Relaxed surfaces of Ni9Co (Cmc21)

Miller indices refer to the conventional cell with roughly a = 2.4 Å, b = 8.1 Å, c = 21.4 Å. A slab's termination, or an adsorbate's site, needn't be the most stable one. Unless it was free, the lattice is the bulk crystal's, which may come from another functional.

A (010) slab with OH added as an adsorbate (Co8HNi72O, net moment 71.3 μB), relaxed in r2SCAN with the first 42 atoms held:
82
Lattice="4.8934 0 0 0 21.3606 0 0 0 21.7293" pbc="T T F"
Ni 0 5.324 5.897
Ni 2.447 5.324 5.897
Ni 1.223 3.185 6.124
Ni 3.67 3.185 6.124
Ni 1.223 7.48 6.1
Ni 3.67 7.48 6.1
Ni 0 9.621 6.444
Ni 2.447 9.621 6.444
Ni 0 1.063 6.5
Ni 2.447 1.063 6.5
Ni 1.223 11.735 6.806
Ni 3.67 11.735 6.806
Ni 1.223 20.306 6.857
Ni 3.67 20.306 6.857
Ni 0 13.864 7.187
Ni 2.447 13.864 7.187
Ni 0 18.172 7.229
Ni 2.447 18.172 7.229
Ni 1.223 16.035 7.553
Ni 3.67 16.035 7.553
Co 0 6.496 7.937
Co 2.447 6.496 7.937
Ni 0 4.181 7.973
Ni 2.447 4.181 7.973
Ni 1.223 2.103 8.331
Ni 3.67 2.103 8.331
Ni 1.223 8.581 8.291
Ni 3.67 8.581 8.291
Ni 0 10.686 8.648
Ni 2.447 10.686 8.648
Ni 0 0.006 8.696
Ni 2.447 0.006 8.696
Ni 1.223 12.783 9.013
Ni 3.67 12.783 9.013
Ni 1.223 19.262 9.053
Ni 3.67 19.262 9.053
Ni 0 14.861 9.371
Ni 2.447 14.861 9.371
Co 0 17.177 9.408
Co 2.447 17.177 9.408
Ni 1.223 5.346 9.822
Ni 3.67 5.346 9.822
Ni 2.447 7.475 10.129
Ni 0 3.195 10.17
Ni 2.447 3.213 10.206
Ni 0 7.472 10.158
Ni 1.223 1.065 10.535
Ni 3.671 1.065 10.535
Ni 1.222 9.618 10.482
Ni 3.671 9.618 10.482
Ni 0 11.735 10.858
Ni 2.447 11.736 10.857
Ni 0 20.301 10.902
Ni 2.447 20.301 10.899
Ni 1.223 13.864 11.223
Ni 3.671 13.864 11.223
Ni 1.223 18.175 11.256
Ni 3.67 18.175 11.256
Ni 0 16.021 11.571
Ni 2.447 16.022 11.572
Co 1.254 6.548 12.009
Co 3.639 6.548 12.009
Ni 1.262 4.146 12.058
Ni 3.631 4.146 12.058
Ni 0 8.646 12.335
Ni 2.447 8.631 12.317
Ni 0 2.037 12.366
Ni 2.447 2.048 12.373
Ni 1.227 10.696 12.689
Ni 3.666 10.696 12.689
Ni 1.225 21.347 12.733
Ni 3.669 21.347 12.733
Ni 0 12.769 13.049
O 0 5.333 13.144
Ni 2.447 12.769 13.05
Ni 0 19.286 13.098
Ni 2.447 19.285 13.098
Ni 1.223 14.815 13.384
Ni 3.67 14.815 13.384
Co 1.223 17.175 13.379
Co 3.671 17.175 13.379
H 0 5.345 14.108

A (010) slab with OH added as an adsorbate (Co8HNi72O, net moment 71.3 μB), relaxed in r2SCAN with the first 42 atoms held:
82
Lattice="4.8934 0 0 0 21.3606 0 0 0 21.7293" pbc="T T F"
Ni 0 5.324 5.897
Ni 2.447 5.324 5.897
Ni 1.223 3.185 6.124
Ni 3.67 3.185 6.124
Ni 1.223 7.48 6.1
Ni 3.67 7.48 6.1
Ni 0 9.621 6.444
Ni 2.447 9.621 6.444
Ni 0 1.063 6.5
Ni 2.447 1.063 6.5
Ni 1.223 11.735 6.806
Ni 3.67 11.735 6.806
Ni 1.223 20.306 6.857
Ni 3.67 20.306 6.857
Ni 0 13.864 7.187
Ni 2.447 13.864 7.187
Ni 0 18.172 7.229
Ni 2.447 18.172 7.229
Ni 1.223 16.035 7.553
Ni 3.67 16.035 7.553
Co 0 6.496 7.937
Co 2.447 6.496 7.937
Ni 0 4.181 7.973
Ni 2.447 4.181 7.973
Ni 1.223 2.103 8.331
Ni 3.67 2.103 8.331
Ni 1.223 8.581 8.291
Ni 3.67 8.581 8.291
Ni 0 10.686 8.648
Ni 2.447 10.686 8.648
Ni 0 0.006 8.696
Ni 2.447 0.006 8.696
Ni 1.223 12.783 9.013
Ni 3.67 12.783 9.013
Ni 1.223 19.262 9.053
Ni 3.67 19.262 9.053
Ni 0 14.861 9.371
Ni 2.447 14.861 9.371
Co 0 17.177 9.408
Co 2.447 17.177 9.408
Ni 1.223 5.346 9.822
Ni 3.67 5.346 9.822
Ni 2.44 7.481 10.145
Ni 4.887 7.48 10.145
Ni 0.008 3.197 10.172
Ni 2.454 3.2 10.173
Ni 1.227 1.073 10.544
Ni 3.678 1.072 10.542
Ni 1.219 9.608 10.491
Ni 3.665 9.607 10.492
Ni 2.443 11.729 10.856
Ni 4.89 11.729 10.857
Ni 0.004 20.289 10.932
Ni 2.45 20.308 10.887
Ni 1.22 13.865 11.213
Ni 3.67 13.861 11.212
Ni 1.223 18.169 11.262
Ni 3.672 18.159 11.276
Ni 0.003 16.033 11.586
Ni 2.45 16.038 11.575
Ni 1.24 4.188 12.011
Ni 3.687 4.187 12.011
Co 1.205 6.491 11.96
Co 3.65 6.491 11.96
Ni 2.437 8.602 12.342
Ni 4.884 8.601 12.342
Ni 0.013 2.112 12.374
Ni 2.46 2.104 12.376
Ni 1.238 0.036 12.724
Ni 3.68 0.037 12.723
Ni 1.215 10.681 12.686
Ni 3.661 10.681 12.686
Ni 2.437 12.76 13.046
Ni 4.882 12.766 13.046
Ni 2.464 19.342 13.039
Ni 0.015 19.324 13.165
Ni 1.216 14.802 13.362
Ni 3.651 14.814 13.364
Co 3.647 17.173 13.43
Co 1.342 17.166 13.465
O 0.042 18.015 14.674
H 0.006 18.222 15.612

A (010) slab with OH added as an adsorbate (Co8HNi72O, net moment 71.4 μB), relaxed in r2SCAN with the first 42 atoms held:
82
Lattice="4.8934 0 0 0 21.3606 0 0 0 21.7293" pbc="T T F"
Ni 0 5.324 5.897
Ni 2.447 5.324 5.897
Ni 1.223 3.185 6.124
Ni 3.67 3.185 6.124
Ni 1.223 7.48 6.1
Ni 3.67 7.48 6.1
Ni 0 9.621 6.444
Ni 2.447 9.621 6.444
Ni 0 1.063 6.5
Ni 2.447 1.063 6.5
Ni 1.223 11.735 6.806
Ni 3.67 11.735 6.806
Ni 1.223 20.306 6.857
Ni 3.67 20.306 6.857
Ni 0 13.864 7.187
Ni 2.447 13.864 7.187
Ni 0 18.172 7.229
Ni 2.447 18.172 7.229
Ni 1.223 16.035 7.553
Ni 3.67 16.035 7.553
Co 0 6.496 7.937
Co 2.447 6.496 7.937
Ni 0 4.181 7.973
Ni 2.447 4.181 7.973
Ni 1.223 2.103 8.331
Ni 3.67 2.103 8.331
Ni 1.223 8.581 8.291
Ni 3.67 8.581 8.291
Ni 0 10.686 8.648
Ni 2.447 10.686 8.648
Ni 0 0.006 8.696
Ni 2.447 0.006 8.696
Ni 1.223 12.783 9.013
Ni 3.67 12.783 9.013
Ni 1.223 19.262 9.053
Ni 3.67 19.262 9.053
Ni 0 14.861 9.371
Ni 2.447 14.861 9.371
Co 0 17.177 9.408
Co 2.447 17.177 9.408
Ni 1.223 5.346 9.822
Ni 3.67 5.346 9.822
Ni 2.446 7.479 10.145
Ni 4.893 7.479 10.145
Ni 0.001 3.198 10.172
Ni 2.447 3.197 10.173
Ni 1.224 1.074 10.543
Ni 3.671 1.074 10.543
Ni 1.223 9.604 10.49
Ni 3.669 9.604 10.49
Ni 0 11.725 10.853
Ni 2.446 11.725 10.854
Ni 0 20.3 10.897
Ni 2.447 20.298 10.896
Ni 1.223 13.865 11.213
Ni 3.67 13.865 11.213
Ni 1.222 18.146 11.278
Ni 3.671 18.145 11.279
Ni 0 16.048 11.613
Ni 2.447 16.03 11.603
Ni 1.225 4.18 12.013
Ni 3.671 4.18 12.013
Co 1.222 6.485 11.958
Co 3.668 6.485 11.958
Ni 2.446 8.597 12.341
Ni 4.893 8.595 12.34
Ni 0.001 2.101 12.375
Ni 2.448 2.101 12.376
Ni 1.222 0.025 12.732
Ni 3.673 0.025 12.732
Ni 1.223 10.673 12.684
Ni 3.669 10.673 12.684
Ni 4.893 12.743 13.037
Ni 2.446 12.759 13.039
Ni 2.447 19.329 13.045
Ni 0.001 19.312 13.063
Ni 1.213 14.797 13.358
Ni 3.679 14.798 13.358
Co 1.191 17.195 13.5
Co 3.706 17.196 13.501
O 2.448 17.304 14.967
H 2.447 18.088 15.528
